Relaxed structures: amorphous SiO2/HfO2 with an oxide layer of 75% Nb and 25% Ti

Each slab has the added oxide between SiO2 below and HfO2 above. Learned potentials melted, quenched and relaxed it. DFT then relaxed only its middle, for up to 12 steps.

A slab (Hf24Nb6O115Si24Ti2), relaxed in r2SCAN:
171
Lattice="10.5 0 0 0 10.5 0 0 0 30" pbc="T T F"
O 9.397 2.346 5.394
O 0.727 4.237 5.428
O 8.346 4.826 5.401
Si 9.644 3.925 5.796
O 1.41 1.772 5.864
O 10.32 10.194 5.885
O 6.551 6.678 6.008
O 3.377 3.662 6.071
Si 10.37 1.303 6.18
Si 1.814 3.294 6.274
O 2.364 9.515 6.389
Si 7.235 5.285 6.518
O 4.699 8.564 6.613
O 6.019 4.172 6.662
Si 0.819 9.331 6.84
O 4.219 6.012 6.932
Si 5.361 7.169 7
Si 4.443 4.417 7.055
O 0.429 7.787 7.168
O 9.6 4.135 7.383
Si 3.451 9.07 7.517
O 9.992 1.498 7.761
O 1.483 3.366 7.872
O 7.773 5.666 8.027
O 0.869 9.965 8.34
O 2.749 7.837 8.355
Si 0.24 4.218 8.501
Si 1.226 7.245 8.517
O 5.928 7.349 8.527
O 4.053 10.207 8.52
O 4.112 3.984 8.58
O 0.948 5.666 8.613
Si 10.428 0.563 9.015
Si 7.013 6.405 9.258
O 9.057 10.328 9.463
O 6.33 0.072 9.819
O 9.839 3.788 9.848
Si 4.639 4.603 9.995
O 6.092 5.303 9.996
O 0.737 7.786 9.954
Si 4.744 10.241 9.991
O 0.763 1.275 10.156
O 8.001 7.213 10.258
Si 7.824 0.223 10.431
O 3.441 5.584 10.543
O 8.1 1.801 10.766
O 4.48 8.851 10.819
O 4.023 0.888 10.88
O 1.875 3.52 10.946
Si 9.038 3.096 11.124
O 4.817 3.47 11.127
Si 1.108 2.184 11.44
Si 0.886 7.465 11.522
Si 2.39 4.914 11.6
O 7.938 9.587 11.605
Si 8.357 8 11.661
O 1.136 5.888 11.849
O 8.126 4.09 12.03
O 10.21 2.581 12.126
O 9.928 7.888 12.094
O 2.206 8.2 12.131
Si 3.774 8.618 12.279
Si 3.555 0.962 12.442
O 1.986 1.342 12.471
Si 4.575 3.617 12.728
O 7.461 7.305 12.817
O 3.239 4.53 12.941
O 3.813 10.023 13.084
O 4.378 2.099 13.238
O 4.722 7.661 13.184
O 5.851 4.3 13.428
Si 7.411 3.835 13.479
O 7.461 2.243 13.849
Nb 6.324 7.883 14.243
O 6.581 9.668 14.456
O 8.038 4.724 14.676
Ti 6.986 0.956 15.053
O 10.052 2.011 15.14
O 2.127 0.33 15.163
O 9.596 9.683 15.245
O 8.104 7.399 15.385
Nb 0.558 0.437 15.818
O 5.515 1.565 15.752
O 5.596 7.178 15.832
Nb 8.527 5.704 16.276
O 7.923 1.348 16.601
O 10.037 4.449 16.579
O 10.04 6.922 16.729
Nb 9.239 8.587 16.745
Nb 9.494 2.666 16.803
O 7.673 3.726 17.314
O 0.42 9.569 17.319
O 0.432 1.644 17.424
Hf 5.968 2.54 17.437
O 4.443 3.735 17.433
O 7.429 9.031 17.419
O 4.454 9.065 17.493
Ti 5.711 7.854 17.556
O 7.515 6.17 17.769
O 5.141 6.482 18.836
O 5.912 1.091 18.921
O 9.577 3.24 19.023
O 9.384 8.513 18.986
O 2.317 3.267 19.139
O 2.416 0.648 19.215
Hf 4.035 4.579 19.183
O 2.309 5.797 19.157
O 2.353 8.615 19.174
O 9.362 0.504 19.263
Hf 7.901 4.546 19.318
O 9.591 5.744 19.291
O 5.993 3.748 19.391
O 5.904 8.843 19.441
Hf 4.01 9.735 19.406
Hf 0.652 9.759 19.392
Hf 7.726 9.749 19.479
Hf 0.729 4.526 19.58
Nb 2.443 1.957 20.598
Hf 9.458 1.898 20.677
Hf 5.95 2.099 20.717
Hf 2.397 7.181 20.663
Hf 5.792 7.212 20.707
Hf 9.398 7.19 20.67
O 4.061 3.07 20.792
O 7.817 3.092 20.85
O 7.515 5.827 20.945
O 0.587 8.314 20.875
O 7.74 8.343 20.935
O 0.733 3.035 21
O 4.066 8.366 20.971
O 0.717 0.553 21.087
O 4.174 0.617 21.063
O 7.54 0.582 21.093
O 4.182 5.798 21.113
O 0.711 5.773 21.186
O 2.398 1.692 22.77
O 5.899 1.694 22.771
O 9.392 1.696 22.772
O 2.398 6.944 22.782
O 5.899 6.946 22.783
O 9.391 6.947 22.784
O 2.401 4.419 22.974
O 5.902 4.419 22.975
O 9.401 4.421 22.978
O 2.4 9.665 22.967
O 5.901 9.666 22.97
O 9.399 9.668 22.97
Hf 0.65 0.281 23.253
Hf 4.152 0.28 23.253
Hf 7.649 0.284 23.256
Hf 0.65 5.534 23.267
Hf 4.152 5.532 23.267
Hf 7.65 5.537 23.27
Hf 2.401 2.943 24.356
Hf 5.901 2.943 24.358
Hf 9.4 2.945 24.359
Hf 2.4 8.199 24.362
Hf 5.9 8.198 24.365
Hf 9.399 8.2 24.366
O 4.15 1.65 24.725
O 0.649 1.651 24.724
O 7.648 1.651 24.73
O 0.647 6.904 24.737
O 4.149 6.903 24.739
O 7.647 6.904 24.745
O 0.654 4.091 24.79
O 4.15 4.09 24.789
O 7.652 4.092 24.791
O 0.651 9.346 24.784
O 4.149 9.346 24.785
O 7.65 9.348 24.787

A slab (Hf24Nb6O115Si24Ti2), relaxed in r2SCAN:
171
Lattice="10.5 0 0 0 10.5 0 0 0 30" pbc="T T F"
O 9.19 0.723 5.401
O 6.332 1.3 5.381
O 3.861 0.31 5.544
O 1.359 10.039 5.627
O 3.289 8.157 5.808
O 3.444 5.372 5.96
Si 7.74 1.018 6.155
Si 4.929 1.329 6.234
Si 2.856 9.693 6.19
Si 10.483 0.13 6.273
O 4.402 2.863 6.315
Si 3.821 6.833 6.587
O 5.456 6.79 6.604
Si 3.469 4.04 6.91
O 7.414 4.981 6.874
O 7.447 10.14 6.937
O 1.947 3.514 6.96
O 8.003 7.577 6.97
O 0.426 1.409 7.143
O 7.867 2.301 7.142
O 9.841 3.925 7.108
O 9.927 9.384 7.146
Si 6.879 6.454 7.299
Si 0.567 2.962 7.534
Si 8.284 3.799 7.569
Si 8.409 9.022 7.575
O 5.157 0.792 7.768
O 3.045 9.826 7.82
O 3.082 6.84 8.065
O 3.98 4.497 8.415
O 5.314 8.679 8.588
Si 4.472 10.071 8.594
O 6.716 6.516 8.918
O 0.556 2.949 9.152
O 8.104 3.951 9.161
Si 3.442 5.807 9.223
O 8.279 9.181 9.167
Si 5.747 7.539 9.713
O 2.078 5.34 9.911
O 4.213 0.015 10.131
O 4.478 6.631 10.189
O 1.929 1.13 10.638
Si 0.728 2.229 10.577
O 5.676 3.767 10.573
Si 7.277 4.062 10.56
Si 8.207 8.641 10.7
O 9.329 7.458 10.901
O 6.637 8.19 10.897
O 9.853 1.525 11.004
Si 3.411 0.872 11.23
O 6.78 1.161 11.153
O 7.291 5.562 11.248
Si 1.88 4.829 11.429
O 1.128 3.414 11.61
O 4.058 2.226 11.773
O 8.538 9.755 11.825
O 8.032 3.365 11.875
Si 4.701 3.701 11.913
Nb 8.257 1.165 12.014
O 3.4 4.701 11.982
O 0.905 5.942 12.027
Si 10.184 6.961 12.191
O 3.36 0.018 12.652
O 0.366 8.27 12.854
Nb 7.544 5.177 13.067
O 5.564 4.016 13.23
O 9.128 6.199 13.194
O 8.253 1.133 14.048
O 6.396 6.236 13.991
Nb 2.926 0.254 14.446
Si 0.729 8.27 14.425
O 1.766 1.706 14.475
O 7.518 3.983 14.726
O 2.122 9.113 14.683
O 10.13 3.172 14.896
O 0.973 6.748 14.88
O 6.962 8.682 15.029
O 1.995 4.327 15.108
O 10.052 9.073 15.128
Si 1.187 2.997 15.331
Ti 5.631 5.047 15.29
O 4.085 6.05 15.43
Hf 8.375 9.97 15.439
O 4.306 0.676 15.572
Nb 8.461 2.612 15.568
Nb 2.343 6.06 16.072
O 6.983 1.134 16.302
O 9.592 1.017 16.433
O 5.148 3.285 16.376
O 6.5 5.948 16.54
Ti 6.684 7.854 16.616
O 1.22 2.538 16.915
Nb 5.345 1.604 17.048
O 2.003 7.652 17.059
O 1.587 0.059 17.206
O 8.415 3.36 17.238
O 5.246 8.712 17.169
O 8.223 8.882 17.167
Si 0.331 1.082 17.488
O 2.382 5.061 17.655
O 4.245 0.527 18.412
Hf 1.509 8.956 18.46
O 10.209 10.311 18.666
O 10.491 2.175 18.829
O 6.195 2.31 18.807
Hf 1.599 3.782 18.942
O 10.332 4.816 18.916
O 6.861 7.615 18.909
O 10.342 7.769 18.923
O 6.927 10.232 19.002
O 3.706 3.105 19.1
Hf 5.191 9.115 19.14
Hf 8.618 3.804 19.197
O 3.33 8.259 19.18
Hf 8.603 9.008 19.21
O 6.687 4.565 19.275
Si 5.239 3.705 19.604
O 1.851 0.032 20.117
O 4.731 5.233 20.226
Hf 3.478 1.265 20.279
O 1.8 5.306 20.316
Hf 6.791 6.333 20.43
Hf 10.425 6.392 20.383
Hf 0.035 0.964 20.474
Hf 6.888 1.094 20.459
Hf 3.277 6.702 20.488
O 8.611 5.344 20.578
O 8.555 2.524 20.748
O 8.725 10.497 20.711
O 5.07 0.075 20.752
O 1.641 2.513 20.794
O 5.178 7.747 20.887
O 8.575 7.783 20.884
O 5.275 2.704 20.955
O 1.53 7.745 20.95
O 3.377 1.394 22.54
O 6.88 1.393 22.539
O 10.381 1.393 22.538
O 3.378 6.643 22.544
O 6.877 6.645 22.543
O 10.381 6.644 22.543
O 3.379 3.916 22.736
O 6.879 3.916 22.734
O 10.378 3.915 22.731
O 3.382 9.168 22.733
O 6.878 9.165 22.737
O 10.379 9.165 22.734
Hf 1.628 2.797 23.024
Hf 5.128 2.798 23.024
Hf 8.629 2.797 23.024
Hf 1.63 8.048 23.027
Hf 5.128 8.046 23.03
Hf 8.629 8.047 23.028
Hf 3.38 0.132 24.121
Hf 6.88 0.131 24.122
Hf 10.38 0.132 24.12
Hf 3.378 5.381 24.125
Hf 6.879 5.381 24.123
Hf 10.379 5.381 24.122
O 1.628 1.421 24.496
O 5.13 1.416 24.491
O 8.629 1.417 24.492
O 1.629 6.672 24.499
O 5.126 6.667 24.499
O 8.629 6.668 24.497
O 1.63 9.482 24.549
O 1.626 4.23 24.55
O 5.13 4.226 24.553
O 8.629 4.228 24.551
O 5.128 9.475 24.558
O 8.63 9.478 24.554

A slab (Hf24Nb6O115Si24Ti2), relaxed in r2SCAN:
171
Lattice="10.5 0 0 0 10.5 0 0 0 30" pbc="T T F"
O 3.067 4.83 5.46
O 4.667 7.1 5.528
O 5.625 4.54 5.58
O 2.52 8.545 5.655
O 5.421 1.825 5.841
O 1.335 2.779 5.87
O 0.708 10.421 5.912
Si 4.436 5.567 5.974
O 0.04 7.7 5.99
O 4.965 9.688 5.973
O 9.241 5.176 6.1
O 7.597 3.036 6.339
Si 4.02 8.399 6.264
O 3.071 0.876 6.361
Si 5.995 3.208 6.445
Si 1.106 8.886 6.372
Si 1.522 1.25 6.475
Si 2.011 4.146 6.502
Si 4.64 0.647 6.606
Si 10.241 6.297 6.768
O 1.077 5.396 6.956
Si 8.636 4.002 7.07
O 4.352 5.691 7.595
O 9.753 3.099 7.811
O 2.792 3.655 7.855
O 3.855 8.33 7.894
O 1.115 1.322 8.02
O 5.402 3.393 7.969
O 1.316 8.785 7.999
O 5.012 0.699 8.191
O 7.817 4.798 8.226
O 9.558 6.74 8.187
Si 4.153 4.334 8.454
Si 10.461 2.067 8.829
Si 2.661 8.774 8.916
O 9.249 1.005 9.195
Si 8.626 5.834 9.156
O 3.01 10.23 9.524
Si 4.451 0.457 9.69
O 7.611 6.957 9.775
O 4.099 4.651 9.971
O 0.554 2.562 10.254
O 9.525 5.152 10.283
O 2.639 7.776 10.261
O 5.512 10.067 10.52
Si 8.712 0.58 10.668
O 4.236 1.765 10.652
O 8.209 9.52 10.683
Si 7.842 7.956 11.042
O 7.756 1.878 11.159
Si 4.431 4.661 11.526
O 10.043 0.499 11.604
Si 0.569 1.738 11.676
O 5.874 3.935 11.74
Si 3.208 7.531 11.795
Si 9.34 5.535 11.855
O 6.461 8.034 11.86
O 2.079 1.269 12.018
O 4.16 6.194 11.951
O 8.868 7.098 11.97
Si 5.545 9.348 11.983
Si 3.481 2.062 12.067
Si 7.27 3.14 12.137
O 3.283 3.69 12.193
O 4.041 8.843 12.265
O 8.298 4.379 12.357
O 0.223 5.462 12.629
O 0.102 2.65 12.887
O 2.097 7.372 12.978
O 6.163 10.281 13.151
O 4.208 1.634 13.456
O 7.048 2.408 13.559
Hf 0.768 4.128 13.934
Nb 6.272 1.039 14.618
Si 2.182 7.155 14.585
O 2.292 3.123 14.88
O 1.849 5.608 15.049
O 3.74 7.419 15.086
Nb 3.307 1.391 15.288
O 9.968 4.09 15.364
O 1.217 8.103 15.443
O 4.706 0.162 15.483
O 1.897 0.297 15.534
O 7.687 0.446 15.664
O 5.722 2.461 15.882
O 4.355 4.977 16.213
O 7.513 4.801 16.252
Hf 2.505 4.271 16.639
Ti 4.248 7.004 16.748
Hf 1.42 9.391 16.917
O 3.269 2.277 16.974
Nb 9.079 4.125 16.99
O 9.966 9.818 17.032
Ti 8.822 0.623 17.105
O 9.608 2.219 17.127
Hf 5.896 4.026 17.081
O 5.942 7.489 17.302
O 3.176 8.408 17.579
O 10.158 5.466 17.677
O 2.83 6.019 17.75
O 7.517 3.241 18.36
O 1.754 3.56 18.454
O 1.643 0.372 18.576
O 5.391 5.422 18.659
O 0.919 8.325 18.725
O 7.895 0.415 18.786
O 4.821 3.025 18.778
O 7.981 5.81 18.89
O 8.154 8.288 18.866
O 4.715 0.492 19.015
Hf 3.019 1.85 19.049
Nb 6.467 7.131 19.129
Hf 9.757 6.938 19.177
Nb 2.618 7.239 19.272
Hf 6.369 1.769 19.354
O 4.592 7.74 19.537
O 1.093 6.117 19.691
O 9.883 3.457 20.228
Hf 1.198 4.24 20.342
Hf 1.031 9.931 20.316
Hf 8.143 4.408 20.412
Hf 4.737 4.478 20.383
Nb 8.25 9.688 20.365
Hf 4.582 9.593 20.465
O 2.98 3.225 20.617
O 6.521 8.637 20.561
O 9.826 8.601 20.611
O 2.651 8.66 20.624
O 3.192 5.866 20.721
O 9.775 0.518 20.803
O 2.82 0.617 20.834
O 6.441 3.233 20.762
O 6.474 0.527 20.916
O 6.357 5.891 20.867
O 9.508 5.954 20.895
O 1.12 4.691 22.499
O 4.617 4.689 22.5
O 8.117 4.69 22.498
O 1.119 9.941 22.497
O 4.617 9.939 22.498
O 8.119 9.94 22.496
O 1.12 1.968 22.692
O 4.619 1.967 22.693
O 8.118 1.967 22.691
O 1.12 7.217 22.692
O 4.619 7.216 22.695
O 8.12 7.216 22.691
Hf 2.869 0.854 22.982
Hf 6.368 0.854 22.981
Hf 9.869 0.854 22.98
Hf 2.868 6.103 22.984
Hf 6.369 6.103 22.983
Hf 9.87 6.103 22.983
Hf 1.12 3.439 24.081
Hf 4.619 3.438 24.083
Hf 8.119 3.439 24.082
Hf 1.119 8.69 24.082
Hf 4.62 8.689 24.083
Hf 8.12 8.689 24.079
O 2.87 2.292 24.506
O 6.369 2.293 24.506
O 9.868 2.292 24.505
O 2.866 4.734 24.459
O 6.368 4.735 24.458
O 9.869 4.732 24.455
O 2.869 7.543 24.508
O 6.37 7.544 24.505
O 9.869 7.542 24.507
O 2.867 9.984 24.456
O 6.37 9.985 24.455
O 9.867 9.983 24.453

A slab (Hf24Nb6O115Si24Ti2), relaxed in r2SCAN:
171
Lattice="10.5 0 0 0 10.5 0 0 0 30" pbc="T T F"
O 4.816 9.271 5.472
O 5.303 1.534 5.599
O 2.946 6.941 5.696
O 7.318 10.379 5.684
O 1.127 8.597 5.787
O 5.71 4.229 5.9
Si 5.718 0.02 6.046
O 1.994 0.681 6.116
O 5.503 6.865 6.18
Si 4.252 7.87 6.188
O 0.053 6.23 6.263
O 3.381 3.003 6.447
O 7.854 5.862 6.398
Si 1.434 7.113 6.381
O 9.991 10.393 6.39
Si 5.011 2.874 6.481
O 0.699 2.908 6.556
Si 1.025 9.971 6.615
Si 8.499 0.38 6.696
O 8.59 2.023 6.673
Si 6.28 5.552 6.687
Si 2.096 2.129 6.872
Si 9.253 5.872 7.231
Si 9.8 2.844 7.403
O 5.594 0.103 7.669
O 3.852 8.416 7.655
O 9.397 4.352 7.769
O 5.571 2.79 8.025
O 1.685 7.072 8.001
O 1.512 9.627 8.145
O 8.112 10.235 8.139
O 6.005 5.307 8.288
O 2.183 1.842 8.476
O 9.069 6.907 8.494
Si 2.499 8.381 8.537
O 10.091 1.973 8.74
Si 6.66 10.375 8.851
Si 5.738 3.947 9.164
Si 1.018 1.899 9.582
O 6.079 9.017 9.591
O 10.444 8.673 9.798
O 4.216 4.07 9.864
Si 9.399 7.48 9.973
O 7.031 0.87 10.108
O 2.57 8.698 10.109
O 1.444 3.319 10.299
O 6.857 3.749 10.275
O 1.06 0.557 10.508
Si 1.136 9.411 10.598
O 8.167 8.16 10.733
Si 2.912 3.886 10.834
O 9.915 6.244 10.911
Si 6.626 8.512 11.04
O 2.579 5.354 11.53
Si 7.298 0.654 11.721
O 6.046 7.176 11.742
O 3.265 2.743 11.92
Si 7.205 3.63 11.862
O 8.788 4.036 11.989
O 0.977 8.851 12.084
O 6.453 9.794 12.053
O 6.911 2.113 12.34
Si 9.458 5.495 12.267
O 8.761 0.286 12.371
O 6.301 4.711 12.693
Si 2.054 5.772 13.007
Si 6.645 6.305 13.004
O 8.3 6.34 13.034
O 0.388 5.323 13.145
O 2.988 0.104 13.163
Ti 2.937 1.885 13.472
Ti 1.786 9.353 13.635
O 2.288 7.205 13.702
Si 9.253 10.346 13.876
O 2.648 4.609 14.017
O 0.372 10.436 14.031
O 5.949 6.846 14.33
O 4.42 2.372 14.352
O 8.872 8.816 14.35
O 1.522 2.418 14.586
O 8.664 0.86 14.989
O 9.577 3.58 14.954
Nb 0.781 4.131 15.105
Nb 4.332 4.033 15.29
O 2.312 9.015 15.416
O 6.008 4.525 15.745
O 1.129 5.881 15.848
O 3.841 5.921 15.917
O 7.881 6.498 16.098
Nb 2.45 7.319 16.081
Nb 8.856 8.044 16.121
Hf 9.735 1.818 16.318
Hf 5.827 6.574 16.327
O 4.402 8.154 16.568
O 0.193 8.253 16.634
O 3.69 3.395 16.829
O 7.669 9.248 16.831
O 0.608 3.435 16.95
O 0.376 0.541 17.184
O 8.692 2.206 17.975
O 2.34 7.754 18.006
O 5.819 5.171 18.335
O 8.819 7.532 18.273
O 6.093 7.681 18.299
Hf 0.742 9.372 18.252
Hf 4.25 8.977 18.387
O 2.625 10.249 18.44
O 5.83 2.637 18.472
O 9.407 4.838 18.595
O 2.312 5.146 18.564
O 5.899 10.213 18.553
O 2.272 2.689 18.846
Hf 4.089 3.767 18.832
Hf 7.52 3.762 18.777
Nb 0.732 3.957 18.819
O 9.278 9.948 18.813
Nb 7.565 9.029 18.865
O 0.545 7.741 19.814
Hf 9.279 1.17 19.929
Hf 9.331 6.499 19.895
Hf 2.267 6.64 19.922
O 4.081 7.666 19.93
Hf 2.505 1.07 20.001
Hf 5.845 1.228 19.977
O 0.105 2.678 20.017
Hf 5.841 6.462 19.96
O 0.682 0.078 20.322
O 4.169 2.379 20.308
O 7.623 2.448 20.276
O 4.165 5.158 20.415
O 7.539 5.166 20.356
O 0.632 5.262 20.428
O 7.557 7.751 20.359
O 4.161 10.382 20.448
O 7.542 10.415 20.43
O 2.356 1.085 22.077
O 5.852 1.081 22.078
O 9.357 1.08 22.083
O 2.358 6.335 22.084
O 5.854 6.331 22.087
O 9.354 6.33 22.087
O 2.351 3.808 22.279
O 5.852 3.807 22.279
O 9.357 3.804 22.278
O 2.352 9.059 22.282
O 5.855 9.053 22.277
O 9.354 9.055 22.274
Hf 0.604 4.919 22.572
Hf 4.103 4.921 22.572
Hf 7.606 4.92 22.569
Hf 0.603 10.171 22.564
Hf 4.105 10.168 22.565
Hf 7.603 10.17 22.564
Hf 2.353 2.332 23.664
Hf 5.852 2.333 23.662
Hf 9.354 2.334 23.665
Hf 2.353 7.584 23.669
Hf 5.855 7.582 23.669
Hf 9.354 7.587 23.666
O 0.611 1.038 24.037
O 4.105 1.038 24.036
O 7.597 1.042 24.034
O 0.61 6.291 24.041
O 4.104 6.288 24.046
O 7.606 6.29 24.042
O 0.602 3.478 24.097
O 4.1 3.479 24.093
O 7.605 3.481 24.089
O 0.6 8.732 24.091
O 4.105 8.728 24.09
O 7.605 8.732 24.09

A slab (Hf24Nb6O115Si24Ti2), relaxed in r2SCAN:
171
Lattice="10.5 0 0 0 10.5 0 0 0 30" pbc="T T F"
O 3.835 1.949 5.49
O 5.42 7.312 5.489
O 4.566 9.791 5.572
O 4.214 4.76 5.737
O 7.179 9.641 5.65
O 2.009 0.063 5.923
O 2.869 7.014 6.028
O 0.617 8.298 5.98
O 9.753 10.49 5.982
Si 3.579 0.453 6.133
O 0.619 5.64 6.116
Si 5.799 8.831 6.055
Si 4.319 6.324 6.232
O 7.817 1.751 6.339
Si 3.627 3.347 6.336
Si 8.202 0.136 6.462
O 2.006 3.444 6.513
Si 0.658 9.84 6.478
O 9.778 3.491 6.624
Si 1.352 7.005 6.576
Si 0.667 4.243 6.946
Si 8.435 2.931 7.324
O 5.976 8.555 7.648
O 3.978 0.544 7.711
O 4.425 3.103 7.732
O 7.401 4.099 7.847
O 4.625 6.351 7.835
O 0.725 9.852 8.087
O 8.092 10.269 8.057
O 1.272 7.04 8.21
O 0.771 4.534 8.545
Si 4.677 1.736 8.57
O 8.822 2.155 8.691
Si 5.634 7.336 8.661
O 6.238 1.427 8.894
Si 7.788 0.97 9.105
O 6.863 6.361 9.111
Si 6.977 4.788 9.225
Si 1.192 5.853 9.352
O 5.531 4.311 9.689
Si 0.754 9.642 9.706
O 4.741 7.931 9.848
O 4.194 2.143 10.116
O 2.538 5.443 10.147
O 10.03 8.665 10.202
O 2.185 8.962 10.175
O 8.083 4.471 10.331
O 0.371 0.567 10.442
O 0.144 6.208 10.522
O 8.212 0.484 10.594
Si 5.036 3.342 10.871
Si 3.581 8.416 10.866
Si 9.577 1.02 11.348
Si 10.056 7.488 11.312
O 9.221 2.599 11.569
O 6.425 2.848 11.602
Si 7.909 3.54 11.637
O 4.235 9.703 11.59
Si 3.039 5.495 11.695
O 4.187 4.341 11.841
O 3.349 7.105 11.87
O 8.674 6.996 12.024
O 0.497 8.001 12.535
O 1.978 4.98 12.849
O 9.882 0.58 12.882
O 7.968 4.525 12.909
Si 4.889 9.845 13.064
Si 8.456 5.995 13.294
O 5.872 8.56 13.281
O 5.748 0.684 13.43
O 9.946 5.785 14.005
O 0.107 2.939 14.094
O 3.686 9.819 14.09
Si 9.683 1.54 14.212
O 8.12 1.955 14.341
Nb 0.882 4.618 14.374
O 7.485 6.617 14.39
Nb 0.697 7.981 14.442
Ti 6.688 8.178 14.834
O 7.686 9.78 14.804
O 1.8 6.528 15.029
O 1.512 9.434 14.993
Nb 6.549 1.074 15.138
O 10.129 0.708 15.501
O 9.745 8.137 15.529
O 5.598 2.631 15.615
O 5.096 7.879 15.855
Hf 3.334 9.719 16.008
O 1.184 4.54 16.211
O 5.397 10.346 16.164
Hf 8.996 9.863 16.401
O 3.832 5.094 16.557
O 2.703 0.845 16.781
O 7.715 0.941 16.881
O 7.469 8.399 16.925
Nb 2.301 6.029 16.998
O 2.522 7.962 16.968
Hf 5.191 3.728 17.147
O 6.79 4.891 17.436
Ti 5.672 8.569 17.427
O 4.095 9.325 18.348
O 3.901 2.819 18.411
O 1.041 6.572 18.47
O 9.172 9.784 18.481
O 1.056 2.668 18.576
O 5.976 7.185 18.625
Hf 2.446 1.347 18.662
O 8.864 2.978 18.671
O 6.379 2.815 18.781
O 8.734 6.286 18.779
O 3.454 6.418 18.763
O 1.509 9.821 18.819
O 6.575 9.875 18.821
Hf 7.754 1.178 18.938
Nb 7.821 4.544 18.996
Nb 2.558 8.119 19.099
Hf 7.904 8.118 19.137
O 3.93 0.977 20.191
Hf 0.001 2.913 20.201
Hf 10.455 6.228 20.236
Hf 0.004 9.943 20.217
O 9.263 1.079 20.301
Hf 4.954 2.764 20.261
Hf 4.979 6.333 20.271
Hf 5.175 9.863 20.281
O 4.181 4.556 20.489
O 9.254 4.591 20.473
O 6.664 4.877 20.491
O 3.935 8.172 20.539
O 9.406 8.15 20.462
O 1.283 1.142 20.681
O 6.493 1.118 20.68
O 1.208 4.648 20.713
O 1.375 8.026 20.652
O 6.613 8.167 20.76
O 0.172 2.874 22.348
O 5.417 2.89 22.346
O 0.176 6.377 22.349
O 5.421 6.38 22.347
O 0.169 9.883 22.342
O 5.419 9.878 22.339
O 2.696 2.884 22.546
O 7.946 2.884 22.541
O 2.699 6.381 22.542
O 7.951 6.378 22.536
O 2.696 9.883 22.534
O 7.943 9.879 22.546
Hf 1.581 1.132 22.828
Hf 6.833 1.132 22.828
Hf 1.583 4.632 22.834
Hf 6.83 4.632 22.831
Hf 1.583 8.133 22.826
Hf 6.832 8.127 22.828
Hf 4.167 2.883 23.932
Hf 9.417 2.879 23.93
Hf 4.168 6.383 23.932
Hf 9.416 6.378 23.929
Hf 4.167 9.882 23.922
Hf 9.419 9.879 23.927
O 0.21 1.127 24.302
O 5.459 1.133 24.295
O 0.21 4.628 24.304
O 5.461 4.635 24.306
O 0.21 8.134 24.296
O 5.461 8.132 24.299
O 3.02 1.13 24.354
O 8.27 1.133 24.355
O 3.019 4.635 24.363
O 8.269 4.632 24.358
O 3.02 8.136 24.353
O 8.27 8.125 24.355
